Relaxed structures from a DFT study of interstitial H near the interface of Al2O3 on Al0.25Ga0.75N(0001)

They can include metastable forms and reference structures, such as a clean host or a free molecule. Learned potentials proposed many of the starting structures, and made any amorphous part.

A periodic cell (Al71Ga56H5N75O79, net moment 1 μB), relaxed in HSE06:
286
Lattice="11.4785 0 0 -0.4415 11.47 0 -0.3357 -0.4538 23.5157" pbc="T T T"
N 3.483 0.884 0.007
N 5.569 3.178 0.035
N 2.521 3.998 0.112
N 10.943 4.793 0.117
N 7.835 5.493 0.071
N 0.796 10.09 0.066
N 0.341 1.679 0.192
N 8.714 2.396 0.155
N 4.704 6.294 0.2
N 6.914 8.591 0.187
N 6.532 0.157 0.309
N 1.727 7.08 0.284
N 10.034 7.842 0.328
N 3.939 9.33 0.255
N 9.107 10.919 0.328
Al 5.17 1.453 0.712
Ga 2.169 2.176 0.705
Ga 7.339 3.717 0.686
Ga 10.467 3.004 0.751
Ga 4.312 4.466 0.754
Ga 1.215 5.252 0.804
Ga 9.563 5.998 0.809
Ga 6.53 6.762 0.779
Al 3.479 7.574 0.847
Ga 2.56 10.627 0.761
Ga 10.948 11.337 0.807
Al 8.275 0.715 0.881
Ga 0.348 8.352 0.854
Ga 8.659 9.091 0.899
Al 5.658 9.834 0.861
N 5.179 1.375 2.647
N 2.118 2.162 2.674
N 10.5 2.969 2.706
N 7.385 3.723 2.689
N 4.309 4.507 2.709
N 6.515 6.798 2.736
N 3.388 7.564 2.735
N 5.652 9.885 2.748
N 2.544 10.677 2.724
N 8.235 0.678 2.76
N 1.23 5.3 2.759
N 9.602 6.011 2.765
N 0.385 8.307 2.796
N 8.716 9.087 2.816
N 10.937 11.366 2.751
Al 6.497 0.176 3.334
Al 3.438 0.949 3.333
Ga 0.347 1.694 3.349
Ga 5.621 3.188 3.311
Ga 2.542 3.969 3.335
Ga 4.744 6.288 3.348
Ga 3.858 9.37 3.346
Ga 8.721 2.473 3.352
Ga 10.94 4.744 3.379
Ga 7.821 5.5 3.356
Al 1.673 7.043 3.374
Ga 10.06 7.804 3.381
Ga 6.945 8.575 3.404
Ga 0.803 10.117 3.397
Ga 9.155 10.885 3.392
H 3.864 2.653 4.222
N 6.514 0.174 5.239
N 3.392 0.875 5.277
N 0.305 1.718 5.311
N 8.779 2.472 5.313
N 5.654 3.214 5.295
N 2.525 3.982 5.31
N 10.917 4.704 5.341
N 7.805 5.543 5.312
N 4.788 6.311 5.309
N 1.656 7.034 5.275
N 10.027 7.835 5.334
N 3.833 9.38 5.3
N 0.815 10.122 5.344
N 9.165 10.835 5.346
N 6.981 8.559 5.357
Ga 8.279 0.677 5.923
Ga 5.175 1.42 5.91
Al 10.499 2.954 5.945
Ga 7.423 3.734 5.923
Ga 4.314 4.507 5.895
Ga 9.597 6.025 5.92
Al 6.524 6.802 5.909
Ga 3.422 7.576 5.914
Ga 0.338 8.324 5.936
Al 8.727 9.082 5.93
Ga 5.625 9.864 5.912
Al 2.54 10.611 5.932
Ga 11.382 -0.085 5.961
Ga 2.082 2.187 5.954
Ga 1.206 5.259 5.955
N 4.266 4.493 7.835
N 6.529 6.803 7.798
N 8.748 9.096 7.827
N 2.561 10.599 7.832
N -0.062 -0.054 7.92
N 8.28 0.703 7.884
N 5.156 1.441 7.858
N 2.053 2.224 7.928
N 10.495 2.902 7.858
N 7.436 3.699 7.875
N 1.244 5.225 7.931
N 9.613 6.009 7.863
N 3.428 7.618 7.869
N 0.343 8.312 7.886
N 5.581 9.873 7.861
Ga 5.624 3.233 8.439
Ga 4.754 6.296 8.415
Ga 6.957 8.615 8.437
Ga 6.498 0.188 8.504
Ga 3.391 0.916 8.51
Al 0.325 1.686 8.545
Al 8.746 2.445 8.461
Al 2.567 3.968 8.48
Ga 10.901 4.715 8.506
Ga 7.837 5.522 8.469
Ga 1.675 7.052 8.508
Ga 10.053 7.79 8.504
Al 3.854 9.373 8.47
Ga 0.803 10.09 8.538
Ga 9.19 10.883 8.499
N 8.774 2.468 10.344
N 4.766 6.276 10.335
N 5.601 3.268 10.376
N 2.649 3.978 10.391
N 7.807 5.535 10.417
N 6.935 8.696 10.372
N 3.852 9.411 10.367
N 9.212 10.881 10.446
N 6.458 0.203 10.465
N 3.364 0.888 10.48
N 0.3 1.679 10.496
N 10.871 4.696 10.477
N 1.691 7.026 10.482
N 10.059 7.757 10.452
N 0.847 10.041 10.503
Ga 7.402 3.713 10.916
Ga 1.23 5.197 10.89
Ga 5.12 1.511 11.026
Al 10.454 2.93 11.043
Al 4.38 4.558 10.986
Ga 6.501 6.865 10.959
Ga 3.493 7.594 10.972
Ga 8.745 9.104 10.999
Al 5.591 9.905 10.988
Ga 8.279 0.685 11.056
Ga 2.081 2.227 11.066
Ga 0.336 8.252 11.145
Al 2.55 10.598 11.11
Ga -0.062 -0.187 11.183
Ga 9.535 6.008 11.172
H 8.319 0.713 12.596
O 7.333 3.362 12.749
O 1.152 4.987 12.72
O 6.604 7.348 12.723
O 5.331 9.904 12.728
O 4.736 2.018 12.845
O 4.735 4.757 12.752
O 3.88 7.477 12.773
O 9.073 8.956 12.821
O 10.403 2.974 12.869
O 2.59 10.783 12.907
O 1.876 2.425 12.989
O 9.003 6.11 13.006
O 0.236 7.87 13.048
O -0.241 10.724 12.989
Al 5.689 3.378 13.627
Al 8.162 7.645 13.557
Al 8.754 2.846 13.749
Al 0.509 3.558 13.666
Al 5.326 8.291 13.693
Al 3.996 6.037 13.797
Al 0.835 6.367 13.785
Al 4.164 10.731 13.834
Al 10.578 9.19 13.945
Al 3.325 2.156 13.983
Al 1.139 11.148 14.189
O 8.694 1.275 14.622
O -0.367 5.352 14.597
O 2.411 6.165 14.646
O 5.548 0.396 14.815
O 4.153 3.52 14.847
Al 9.331 5.702 14.795
O 6.97 8.559 14.752
O 5.108 6.777 14.912
O 4.247 9.303 14.866
O 3.105 0.68 14.991
O 9.024 3.952 15.049
O 9.594 7.598 14.988
O 0.444 0.794 15.067
O 6.696 2.906 15.082
O 0.747 9.643 15.122
O 9.482 10.191 15.114
Al 10.171 0.443 15.259
Al 7.049 1.079 15.433
O 0.841 3.348 15.399
O 7.523 5.848 15.533
Al 8.013 9.537 15.837
Al 6.513 7.236 16.006
Al 7.502 4.135 16.182
Al -0.12 4.737 16.327
Al 4.518 0.748 16.354
Al 2.358 6.343 16.417
O 7.276 11.005 16.403
Al 0.55 1.927 16.557
Al 4.354 3.852 16.589
Al 4.03 9.024 16.555
O 2.515 8.095 16.727
O 10.311 1.283 16.778
O 9.747 5.687 16.817
Al 0.988 9.101 16.771
O 0.743 6.136 16.865
Al 9.644 7.467 16.909
O 6.156 1.327 17.033
O 7.987 8.17 16.978
O 3.819 2.257 17.137
O 5.931 4.41 17.232
O 5.31 7.941 17.221
O 3.269 5.107 17.287
O 10.805 8.771 17.3
O 3.952 10.655 17.296
O -0.206 3.409 17.553
O 8.491 3.7 17.666
Al 7.166 0.278 17.926
O 1.508 1.325 17.999
Al 9.611 2.382 17.951
O 1.56 9.799 18.359
O 8.487 1.099 18.645
Al 9.078 5.241 18.558
Al 3.261 2.231 18.815
O 9.722 7.109 18.86
Al 5.061 7.582 18.943
Al 10.277 9.208 18.973
Al 1.517 -0.09 19.098
Al 5.884 4.544 19.052
O 5.899 10.7 19.085
O 2.1 3.589 19.217
Al 2.921 5.218 19.242
O 8.68 10.014 19.219
Al 4.08 10.565 19.211
O -0.638 10.922 19.181
Al 0.271 3.362 19.336
O 4.643 5.919 19.301
O 3.734 8.728 19.259
O 1.677 6.56 19.356
O 3.392 0.52 19.468
O 10.55 2.06 19.481
O 4.78 3.193 19.53
O 10.637 4.84 19.497
Al 1.937 8.364 19.526
Al 9.841 0.389 19.566
O 7.524 5.116 19.575
Al -0.191 6.57 19.693
Al 7.104 9.6 19.726
O 6.484 8.012 19.81
O 0.111 8.425 19.956
O 1.577 -0.352 21.015
O 6.704 2.003 21.221
O 0.536 3.526 21.217
O 3.037 5.038 21.17
O 3.975 10.525 21.186
O 9.279 0.524 21.291
O 2.039 8.584 21.345
O 3.394 2.199 21.421
Al 5.215 2.854 21.416
O 5.782 4.679 21.421
Al 3.174 0.37 21.542
O 8.923 3.763 21.479
Al 7.579 5.041 21.514
O 10.802 6.283 21.457
O 7.226 9.67 21.496
O 8.006 6.839 21.608
O 4.811 7.558 21.597
O 10.014 9.192 21.626
Al 0.467 9.515 21.63
Al 2.23 3.554 21.743
Al 10.581 4.461 21.714
Al 8.319 2.035 21.774
Al 4.458 5.812 21.848
Al 6.613 7.988 21.757
Al 3.659 8.92 21.904
Al 9.617 7.455 22.017
Al 8.737 10.39 22.024
H -0.012 1.201 22.689
H 6.233 -0.325 22.802
H 1.361 6.651 22.781

A periodic cell (Al71Ga56H5N75O79, net moment 1 μB), relaxed in HSE06:
286
Lattice="11.4785 0 0 -0.4415 11.47 0 -0.3357 -0.4538 23.5157" pbc="T T T"
N 5.571 3.175 0.038
N 0.816 10.069 0.024
N 8.699 2.389 0.114
N 2.535 4.022 0.07
N 10.95 4.816 0.071
N 7.842 5.492 0.071
N 0.358 1.68 0.152
N 4.712 6.29 0.206
N 6.921 8.589 0.185
N 3.95 9.323 0.25
N 6.534 0.156 0.318
N 1.737 7.08 0.283
N 10.041 7.847 0.325
N 9.097 10.914 0.291
Ga 2.226 2.187 0.609
Al 5.176 1.451 0.72
Ga 10.446 3.032 0.655
Ga 7.343 3.715 0.684
Ga 2.568 10.62 0.74
Ga 10.949 11.3 0.714
Ga 4.316 4.463 0.761
Ga 1.219 5.25 0.784
Ga 9.573 6.001 0.805
Ga 6.539 6.762 0.782
Al 3.487 7.571 0.849
Al 8.282 0.715 0.867
Ga 0.357 8.348 0.852
Ga 8.665 9.094 0.896
Al 5.665 9.83 0.862
N 2.232 2.183 2.557
N 10.473 3.005 2.591
N 10.942 11.318 2.643
N 5.179 1.385 2.671
N 7.395 3.719 2.688
N 4.312 4.49 2.725
N 1.235 5.29 2.748
N 6.522 6.795 2.739
N 3.396 7.557 2.737
N 5.658 9.887 2.75
N 2.547 10.668 2.709
N 8.25 0.68 2.753
N 9.614 6.011 2.765
N 0.395 8.304 2.796
N 8.723 9.092 2.816
Ga 0.395 1.705 2.982
Al 6.509 0.18 3.335
Al 3.439 0.934 3.314
Ga 8.748 2.474 3.342
Ga 5.635 3.189 3.314
Ga 2.542 3.956 3.327
Ga 3.862 9.366 3.344
Ga 10.947 4.725 3.371
Ga 7.832 5.497 3.354
Ga 4.75 6.279 3.35
Al 1.678 7.033 3.371
Ga 10.067 7.805 3.379
Ga 6.953 8.576 3.404
Ga 0.801 10.124 3.386
Ga 9.181 10.895 3.381
H 0.3 1.733 4.768
N 6.528 0.177 5.242
N 3.392 0.904 5.251
N 8.793 2.478 5.319
N 5.64 3.21 5.279
N 2.537 3.955 5.295
N 10.918 4.688 5.348
N 7.808 5.539 5.314
N 4.79 6.311 5.311
N 1.661 7.02 5.275
N 10.032 7.835 5.336
N 3.83 9.389 5.3
N 0.812 10.127 5.345
N 9.182 10.836 5.347
N 6.984 8.559 5.358
N 0.294 1.712 5.821
Ga 8.294 0.68 5.932
Ga 5.177 1.423 5.898
Ga 7.407 3.729 5.919
Ga 4.314 4.504 5.889
Ga 9.601 6.026 5.923
Al 6.527 6.801 5.909
Ga 3.424 7.578 5.914
Ga 0.349 8.315 5.937
Al 8.728 9.081 5.932
Ga 5.628 9.867 5.912
Al 2.542 10.634 5.927
Ga 2.153 2.201 6.047
Ga 1.217 5.236 5.955
Al 10.445 3.004 6.079
Ga 10.928 11.31 6.078
N 4.264 4.495 7.835
N 6.531 6.803 7.799
N 8.747 9.101 7.833
N 2.561 10.606 7.834
N 8.287 0.707 7.898
N 5.159 1.44 7.854
N 7.428 3.697 7.878
N 1.247 5.217 7.939
N 9.614 6.017 7.87
N 3.43 7.619 7.87
N 0.349 8.308 7.891
N 5.582 9.874 7.862
N -0.068 -0.093 8.016
N 2.089 2.232 8.007
N 10.459 2.939 7.965
Ga 5.618 3.233 8.445
Ga 4.757 6.297 8.416
Ga 6.957 8.614 8.439
Ga 6.499 0.189 8.505
Ga 3.408 0.909 8.546
Al 8.722 2.449 8.511
Al 2.578 3.978 8.517
Ga 7.838 5.521 8.472
Ga 1.678 7.045 8.512
Ga 10.054 7.798 8.511
Al 3.854 9.375 8.469
Ga 9.175 10.877 8.547
Al 0.325 1.687 8.556
Ga 10.9 4.743 8.552
Ga 0.817 10.073 8.577
N 4.769 6.276 10.337
N 8.758 2.463 10.387
N 5.598 3.269 10.384
N 2.653 3.988 10.421
N 7.809 5.537 10.423
N 6.936 8.697 10.375
N 3.851 9.41 10.368
N 6.453 0.202 10.466
N 3.371 0.882 10.509
N 0.3 1.681 10.516
N 10.873 4.709 10.513
N 1.692 7.026 10.488
N 10.059 7.762 10.461
N 0.855 10.034 10.534
N 9.199 10.884 10.488
Ga 7.395 3.722 10.936
Ga 1.235 5.203 10.917
Ga 5.124 1.512 11.042
Al 4.385 4.563 11
Ga 6.502 6.867 10.961
Ga 3.494 7.594 10.974
Ga 8.741 9.103 11.017
Al 5.59 9.904 10.988
Ga 8.261 0.682 11.093
Ga 2.083 2.227 11.075
Al 10.452 2.931 11.055
Al 2.557 10.592 11.132
Ga -0.061 -0.184 11.197
Ga 9.533 6.015 11.187
Ga 0.338 8.248 11.16
H 8.252 0.695 12.631
O 1.163 4.985 12.743
O 6.607 7.35 12.725
O 5.333 9.902 12.729
O 7.334 3.379 12.768
O 4.741 4.763 12.762
O 3.881 7.476 12.775
O 9.076 8.954 12.835
O 4.743 2.024 12.857
O 10.405 2.973 12.883
O 2.595 10.779 12.925
O 1.88 2.421 13.001
O 9 6.111 13.018
O -0.24 10.727 13.003
O 0.236 7.867 13.06
Al 5.692 3.385 13.64
Al 8.162 7.645 13.566
Al 0.516 3.551 13.674
Al 5.328 8.289 13.695
Al 8.757 2.853 13.761
Al 3.995 6.039 13.803
Al 0.836 6.368 13.801
Al 4.172 10.727 13.84
Al 3.33 2.158 13.992
Al 10.582 9.193 13.955
Al 1.145 11.151 14.198
O 8.7 1.281 14.63
O -0.37 5.358 14.608
O 2.415 6.171 14.657
O 5.551 0.396 14.817
Al 9.331 5.705 14.804
O 6.974 8.56 14.756
O 4.156 3.525 14.853
O 5.114 6.776 14.912
O 4.253 9.299 14.869
O 3.107 0.686 15.003
O 9.596 7.6 14.998
O 0.45 0.797 15.076
O 6.699 2.907 15.092
O 9.029 3.955 15.064
O 0.751 9.644 15.127
O 9.487 10.194 15.122
Al 10.176 0.446 15.265
Al 7.052 1.081 15.436
O 0.844 3.352 15.408
O 7.526 5.85 15.538
Al 8.017 9.539 15.841
Al 6.516 7.238 16.007
Al 7.504 4.137 16.189
Al -0.121 4.74 16.332
Al 4.52 0.749 16.356
Al 2.357 6.343 16.425
O 7.279 11.008 16.402
Al 0.555 1.93 16.563
Al 4.357 3.852 16.594
Al 4.033 9.022 16.558
O 2.517 8.094 16.731
O 10.317 1.286 16.784
O 9.747 5.691 16.83
Al 0.991 9.103 16.773
O 0.741 6.139 16.871
Al 9.647 7.471 16.913
O 6.156 1.328 17.035
O 7.99 8.175 16.984
O 3.821 2.259 17.14
O 5.934 4.412 17.232
O 5.316 7.941 17.216
O 3.269 5.106 17.29
O 10.81 8.772 17.303
O 3.956 10.655 17.292
O -0.205 3.415 17.558
O 8.491 3.704 17.674
Al 7.168 0.279 17.924
O 1.51 1.333 18.01
Al 9.611 2.386 17.952
O 1.571 9.805 18.353
O 8.488 1.102 18.64
Al 9.077 5.245 18.563
Al 3.271 2.234 18.82
O 9.73 7.119 18.866
Al 5.072 7.576 18.935
Al 10.279 9.205 18.977
Al 1.521 -0.09 19.095
Al 5.89 4.547 19.051
O 5.907 10.69 19.072
O 2.108 3.592 19.225
Al 2.932 5.222 19.235
O 3.746 8.723 19.239
O 8.683 10.015 19.212
Al 4.09 10.559 19.202
O -0.634 10.92 19.174
Al 0.277 3.355 19.333
O 4.652 5.918 19.29
O 1.684 6.561 19.343
O 3.408 0.519 19.465
O 10.551 2.06 19.478
O 4.781 3.202 19.525
O 10.636 4.84 19.51
Al 1.955 8.362 19.51
Al 9.844 0.387 19.552
O 7.525 5.123 19.575
Al -0.179 6.578 19.686
Al 7.106 9.586 19.708
O 6.497 7.996 19.799
O 0.129 8.432 19.948
O 1.592 -0.36 20.999
O 6.689 1.992 21.193
O 0.537 3.524 21.204
O 3.046 5.054 21.156
O 3.993 10.511 21.166
O 9.272 0.521 21.27
O 2.061 8.574 21.327
O 3.397 2.2 21.406
Al 5.213 2.855 21.411
O 5.786 4.676 21.423
O 10.816 6.301 21.445
Al 3.197 0.361 21.512
O 8.919 3.76 21.463
Al 7.581 5.041 21.517
O 7.213 9.665 21.479
O 8.014 6.836 21.609
O 4.823 7.552 21.593
O 10.011 9.192 21.602
Al 0.484 9.499 21.6
Al 8.304 2.029 21.74
Al 2.237 3.568 21.705
Al 10.581 4.476 21.67
Al 6.619 7.984 21.752
Al 4.465 5.811 21.855
Al 3.674 8.915 21.898
Al 9.624 7.459 22.013
Al 8.725 10.384 21.991
H 0.008 1.204 22.648
H 6.227 -0.323 22.81
H 1.372 6.655 22.78
N 3.178 0.41 23.482

A periodic cell (Al71Ga56H5N75O79, charge -1), relaxed in HSE06:
286
Lattice="11.4785 0 0 -0.4415 11.47 0 -0.3357 -0.4538 23.5157" pbc="T T T"
N 5.566 3.182 0.005
N 2.52 4.001 0.098
N 10.95 4.791 0.138
N 7.836 5.489 0.076
N 0.803 10.093 0.075
N 0.321 1.675 0.166
N 8.706 2.397 0.16
N 4.705 6.31 0.185
N 6.917 8.591 0.186
N 6.546 0.146 0.277
N 1.729 7.076 0.298
N 10.039 7.84 0.336
N 3.939 9.339 0.263
N 9.109 10.915 0.33
Al 5.183 1.442 0.692
Ga 2.15 2.173 0.688
Ga 7.324 3.714 0.715
Ga 4.312 4.476 0.746
Ga 10.46 3 0.766
Ga 1.229 5.241 0.842
Ga 9.565 5.995 0.828
Ga 6.53 6.763 0.785
Ga 2.567 10.651 0.794
Ga 10.95 11.338 0.815
Al 8.274 0.712 0.884
Al 3.48 7.582 0.857
Ga 0.357 8.353 0.87
Ga 8.662 9.089 0.907
Al 5.661 9.836 0.866
N 5.228 1.334 2.585
N 2.051 2.149 2.618
N 10.476 2.97 2.714
N 7.344 3.713 2.706
N 4.317 4.559 2.668
N 6.524 6.802 2.739
N 3.388 7.586 2.743
N 2.558 10.729 2.749
N 8.245 0.67 2.762
N 1.251 5.282 2.785
N 9.602 6.005 2.778
N 0.394 8.31 2.808
N 8.72 9.082 2.823
N 5.661 9.875 2.751
N 10.931 11.355 2.755
Al 6.502 0.172 3.322
Ga 0.332 1.692 3.339
Ga 4.744 6.301 3.342
Al 3.47 1.084 3.38
Ga 8.694 2.478 3.356
Ga 5.516 3.152 3.35
Ga 2.613 3.89 3.37
Ga 10.956 4.738 3.385
Ga 7.81 5.481 3.361
Al 1.681 7.031 3.382
Ga 10.066 7.801 3.387
Ga 6.948 8.572 3.41
Ga 3.851 9.4 3.353
Ga 0.826 10.134 3.403
Ga 9.157 10.881 3.397
H 3.87 2.647 4.013
N 6.51 0.176 5.237
N 3.383 0.84 5.329
N 0.309 1.717 5.311
N 8.782 2.469 5.322
N 5.682 3.219 5.336
N 2.509 3.996 5.348
N 7.807 5.544 5.321
N 4.788 6.304 5.311
N 1.654 7.036 5.287
N 10.026 7.834 5.342
N 3.833 9.372 5.311
N 10.913 4.704 5.352
N 6.981 8.557 5.365
N 0.812 10.116 5.355
N 9.164 10.834 5.355
Ga 8.273 0.678 5.92
Ga 5.155 1.431 5.902
Ga 2.102 2.184 5.946
Al 10.503 2.95 5.944
Ga 7.427 3.733 5.934
Ga 4.312 4.487 5.89
Ga 9.595 6.023 5.92
Al 6.521 6.798 5.909
Ga 3.425 7.568 5.913
Ga 0.337 8.323 5.937
Al 8.726 9.081 5.933
Ga 5.621 9.868 5.91
Al 2.538 10.601 5.947
Ga 11.385 -0.082 5.959
Ga 1.205 5.258 5.961
N 4.266 4.491 7.844
N 6.528 6.801 7.804
N 8.748 9.094 7.834
N -0.062 -0.056 7.926
N 8.279 0.701 7.888
N 5.157 1.438 7.867
N 2.051 2.221 7.939
N 10.496 2.899 7.865
N 7.445 3.699 7.895
N 1.239 5.227 7.949
N 9.612 6.009 7.87
N 3.428 7.613 7.876
N 0.341 8.31 7.894
N 5.58 9.871 7.867
N 2.557 10.586 7.852
Ga 5.626 3.23 8.435
Ga 4.753 6.289 8.415
Ga 6.955 8.613 8.435
Ga 6.496 0.187 8.501
Ga 3.39 0.911 8.504
Al 0.328 1.684 8.543
Al 8.748 2.443 8.463
Al 2.566 3.966 8.476
Ga 10.899 4.713 8.506
Ga 7.838 5.521 8.472
Ga 1.674 7.05 8.51
Ga 10.053 7.788 8.505
Al 3.854 9.367 8.474
Ga 0.8 10.087 8.541
Ga 9.19 10.883 8.495
N 4.766 6.274 10.34
N 8.774 2.463 10.351
N 5.601 3.266 10.38
N 2.648 3.976 10.396
N 7.807 5.534 10.425
N 6.935 8.694 10.376
N 3.853 9.407 10.375
N 9.212 10.878 10.448
N 6.459 0.2 10.469
N 3.364 0.885 10.485
N 0.299 1.676 10.501
N 10.868 4.693 10.483
N 1.69 7.025 10.491
N 10.058 7.754 10.457
N 0.845 10.038 10.511
Ga 7.401 3.711 10.913
Ga 1.229 5.194 10.887
Ga 5.12 1.509 11.022
Al 10.454 2.927 11.044
Al 4.38 4.556 10.984
Ga 6.5 6.863 10.959
Ga 3.493 7.591 10.972
Ga 8.745 9.102 10.997
Al 5.592 9.903 10.989
Ga 8.279 0.681 11.057
Ga 2.083 2.225 11.06
Ga 0.336 8.25 11.146
Al 2.551 10.596 11.111
Ga -0.063 -0.188 11.182
Ga 9.534 6.006 11.173
H 8.318 0.702 12.597
O 1.149 4.982 12.721
O 6.602 7.345 12.726
O 5.332 9.903 12.732
O 4.737 2.016 12.849
O 7.332 3.364 12.751
O 4.732 4.755 12.755
O 3.88 7.477 12.777
O 9.07 8.956 12.822
O 10.403 2.97 12.873
O 2.59 10.782 12.912
O 1.878 2.421 12.99
O 9.002 6.11 13.012
O -0.244 10.723 12.992
O 0.233 7.869 13.053
Al 5.689 3.377 13.627
Al 8.16 7.645 13.556
Al 8.753 2.849 13.748
Al 0.514 3.55 13.663
Al 5.324 8.289 13.694
Al 3.995 6.036 13.797
Al 0.832 6.364 13.784
Al 4.164 10.73 13.836
Al 10.576 9.19 13.944
Al 3.326 2.155 13.984
Al 1.137 11.15 14.188
O 8.689 1.277 14.62
O -0.371 5.357 14.6
O 2.41 6.163 14.645
O 5.544 0.397 14.819
Al 9.329 5.705 14.8
O 6.969 8.559 14.753
O 4.153 3.517 14.853
O 5.106 6.775 14.914
O 4.248 9.302 14.869
O 3.101 0.684 14.998
O 9.59 7.603 14.991
O 0.44 0.798 15.059
O 6.692 2.907 15.086
O 9.02 3.954 15.05
O 0.746 9.647 15.124
O 9.479 10.194 15.112
Al 10.168 0.446 15.254
Al 7.045 1.081 15.435
O 0.841 3.349 15.396
O 7.52 5.849 15.537
Al 8.012 9.537 15.836
Al 6.511 7.237 16.008
Al 7.499 4.135 16.186
Al -0.121 4.738 16.326
Al 4.513 0.751 16.36
Al 2.358 6.343 16.416
O 7.273 11.005 16.401
Al 0.549 1.926 16.555
Al 4.356 3.851 16.597
Al 4.028 9.024 16.559
O 2.512 8.095 16.72
O 10.307 1.285 16.772
O 9.745 5.691 16.815
Al 0.987 9.103 16.772
O 0.743 6.136 16.863
Al 9.642 7.471 16.913
O 6.155 1.327 17.035
O 7.984 8.172 16.978
O 3.82 2.259 17.149
O 5.933 4.41 17.24
O 5.31 7.942 17.221
O 3.271 5.111 17.284
O 10.803 8.775 17.299
O 3.953 10.656 17.296
O -0.207 3.407 17.547
O 8.493 3.7 17.664
Al 7.167 0.276 17.927
Al 9.613 2.382 17.949
O 1.498 1.315 17.987
O 1.558 9.798 18.357
O 8.49 1.098 18.64
Al 9.079 5.243 18.558
Al 3.282 2.241 18.839
O 9.721 7.12 18.857
Al 5.062 7.586 18.946
Al 10.277 9.206 18.978
Al 1.516 -0.088 19.094
Al 5.89 4.55 19.068
O 5.901 10.698 19.084
O 2.099 3.592 19.207
Al 2.922 5.221 19.242
O 3.732 8.729 19.244
O 8.679 10.015 19.211
Al 4.079 10.565 19.215
O -0.64 10.922 19.18
Al 0.268 3.372 19.334
O 4.644 5.923 19.296
O 1.679 6.563 19.352
O 3.392 0.519 19.459
O 10.551 2.063 19.478
O 4.785 3.2 19.534
O 10.644 4.851 19.47
Al 1.936 8.366 19.529
Al 9.841 0.391 19.568
O 7.533 5.119 19.576
Al -0.192 6.571 19.694
Al 7.107 9.598 19.725
O 6.49 8.01 19.804
O 0.113 8.422 19.956
O 1.577 -0.354 21.007
O 6.715 2.02 21.202
O 0.535 3.542 21.209
O 3.041 5.042 21.161
O 3.972 10.525 21.176
O 9.277 0.524 21.29
O 2.043 8.587 21.345
O 3.386 2.202 21.396
Al 5.222 2.86 21.44
O 5.787 4.693 21.408
Al 3.169 0.372 21.545
O 8.935 3.768 21.485
Al 7.586 5.043 21.53
O 10.799 6.278 21.455
O 7.233 9.669 21.492
O 8.01 6.842 21.61
O 4.811 7.572 21.585
O 10.018 9.192 21.626
Al 0.473 9.519 21.645
Al 2.229 3.56 21.743
Al 8.319 2.041 21.786
Al 10.588 4.461 21.751
Al 4.459 5.824 21.844
Al 6.616 7.99 21.763
Al 3.658 8.93 21.919
Al 9.621 7.454 22.028
Al 8.741 10.39 22.031
H -0.062 1.19 22.665
H 6.268 -0.358 22.772
H 1.361 6.635 22.795
N 3.147 0.434 23.503
